Relaxed structures: I4/m Ti4O5(001) on Im-3m W(100)

1 cell of Ti4O5(001) on 4 of W(100), with [010] along [001]; the film is strained by −4.1% and −4.1% in the plane and +3.2% along its normal. The learned potential PET-MAD placed the film on the substrate, for up to three pairs of terminations. DFT then relaxed up to 6 Å on each side of the interface, with the rest of the substrate held and the rest of the film rigid, and the same atoms of each slab alone.

The interface (30 O, 24 Ti and 32 W atoms), relaxed in r2SCAN+rVV10:
86
Lattice="6.3177 0 0 0 6.3177 0 0 0 38.4" pbc="T T F"
W 1.586 1.579 6.747
W 4.745 1.579 6.747
W 1.586 4.738 6.747
W 4.745 4.738 6.747
W 0.002 0.001 8.142
W 3.161 0.001 8.142
W 0.002 3.159 8.142
W 3.161 3.159 8.142
W 1.58 1.579 9.792
W 4.739 1.579 9.792
W 1.58 4.738 9.792
W 4.739 4.738 9.792
W 0 0 11.336
W 3.159 0 11.336
W 0 3.159 11.336
W 3.159 3.159 11.336
W 1.58 1.579 12.938
W 4.739 1.581 12.943
W 1.582 4.738 12.933
W 4.74 4.738 12.937
W 0.006 0 14.481
W 3.167 0.002 14.49
W 0.005 3.158 14.49
W 3.166 3.16 14.491
W 1.607 1.58 16.102
W 4.758 1.577 16.114
W 1.576 4.743 16.085
W 4.737 4.732 16.104
W 0.001 0.032 17.582
W 3.175 3.142 17.645
W 0.013 3.152 17.626
W 3.176 6.31 17.623
Ti 1.5 4.801 19.206
Ti 4.772 4.657 19.297
Ti 1.862 1.596 19.397
Ti 4.982 1.616 19.572
O 6.089 6.033 19.651
O 3.387 1.124 20.802
O 0.519 1.892 20.856
O 4.676 3.535 20.878
O 1.92 4.833 21.046
Ti 3.307 0.978 22.575
Ti 0.707 2.123 22.588
Ti 4.452 3.563 22.644
O 2.565 2.824 22.834
Ti 1.889 4.704 22.771
O 1.444 0.364 23.134
O 5.103 1.669 23.114
O 3.789 5.387 23.111
O 0.064 3.979 23.151
O 4.449 3.429 25.018
O 1.972 4.757 25.058
O 5.748 6.031 25.112
Ti 1.308 0.388 25.164
O 3.193 0.952 25.15
Ti 5.051 1.567 25.176
O 0.654 2.257 25.216
Ti 0.062 4.167 25.212
Ti 3.893 5.317 25.235
O 1.242 0.247 27.148
Ti 4.422 3.577 27.103
O 5.1 1.64 27.222
O 2.578 2.857 27.224
Ti 1.993 4.725 27.162
Ti 3.168 0.995 27.318
O 0.058 4.082 27.32
Ti 0.751 2.14 27.377
O 3.915 5.474 27.389
O 4.466 3.464 29.241
Ti 1.316 0.444 29.273
O 2.003 4.811 29.31
O 3.262 1.017 29.376
Ti 5.202 1.632 29.441
O 0.854 2.38 29.367
O 5.785 6.071 29.382
Ti 0.062 4.209 29.502
Ti 3.947 5.361 29.535
Ti 3.38 1.034 31.329
Ti 0.729 2.231 31.309
Ti 4.574 3.671 31.306
Ti 1.982 4.808 31.305
O 1.45 0.395 31.46
O 5.192 1.694 31.583
O 0.154 4.161 31.642
O 2.648 2.921 31.661
O 3.87 5.498 31.67

The strained slab of I4/m Ti4O5(001) alone (30 O and 24 Ti atoms), relaxed in r2SCAN+rVV10:
54
Lattice="6.3177 0 0 0 6.3177 0 0 0 24" pbc="T T F"
O 5.834 6.038 6.417
O 3.234 0.977 6.546
O 2.127 4.775 6.502
O 0.694 2.214 6.626
O 4.665 3.531 6.61
Ti 0.298 4.157 6.837
Ti 1.404 0.356 6.861
Ti 5.066 1.602 6.852
Ti 3.947 5.375 6.858
Ti 1.981 4.741 8.634
Ti 3.384 1.029 8.666
Ti 0.83 2.314 8.697
Ti 4.527 3.484 8.683
O 2.678 2.883 8.843
O 1.419 0.371 8.857
O 5.303 1.56 8.888
O 0.065 4.219 8.892
O 3.919 5.41 8.887
O 4.565 3.466 10.82
O 2.071 4.803 10.838
Ti 1.36 0.414 10.937
O 3.268 0.989 10.903
O 0.747 2.324 10.944
O 5.822 6.06 10.943
Ti 5.155 1.565 10.973
Ti 0.163 4.242 11.025
Ti 3.978 5.354 11.074
O 1.347 0.305 12.937
Ti 4.526 3.635 12.891
O 5.204 1.698 13.01
O 2.682 2.915 13.013
Ti 2.097 4.783 12.95
Ti 3.272 1.053 13.106
O 0.162 4.14 13.108
Ti 0.855 2.198 13.165
O 4.02 5.532 13.177
O 4.57 3.522 15.029
Ti 1.42 0.502 15.062
O 2.107 4.87 15.098
O 3.367 1.075 15.164
Ti 5.307 1.69 15.229
O 0.958 2.438 15.156
O 5.889 6.129 15.17
Ti 0.166 4.267 15.29
Ti 4.052 5.419 15.323
Ti 3.484 1.092 17.118
Ti 0.834 2.289 17.098
Ti 4.678 3.729 17.094
Ti 2.086 4.867 17.093
O 1.554 0.453 17.248
O 5.296 1.753 17.371
O 2.752 2.979 17.45
O 0.258 4.219 17.43
O 3.974 5.556 17.458
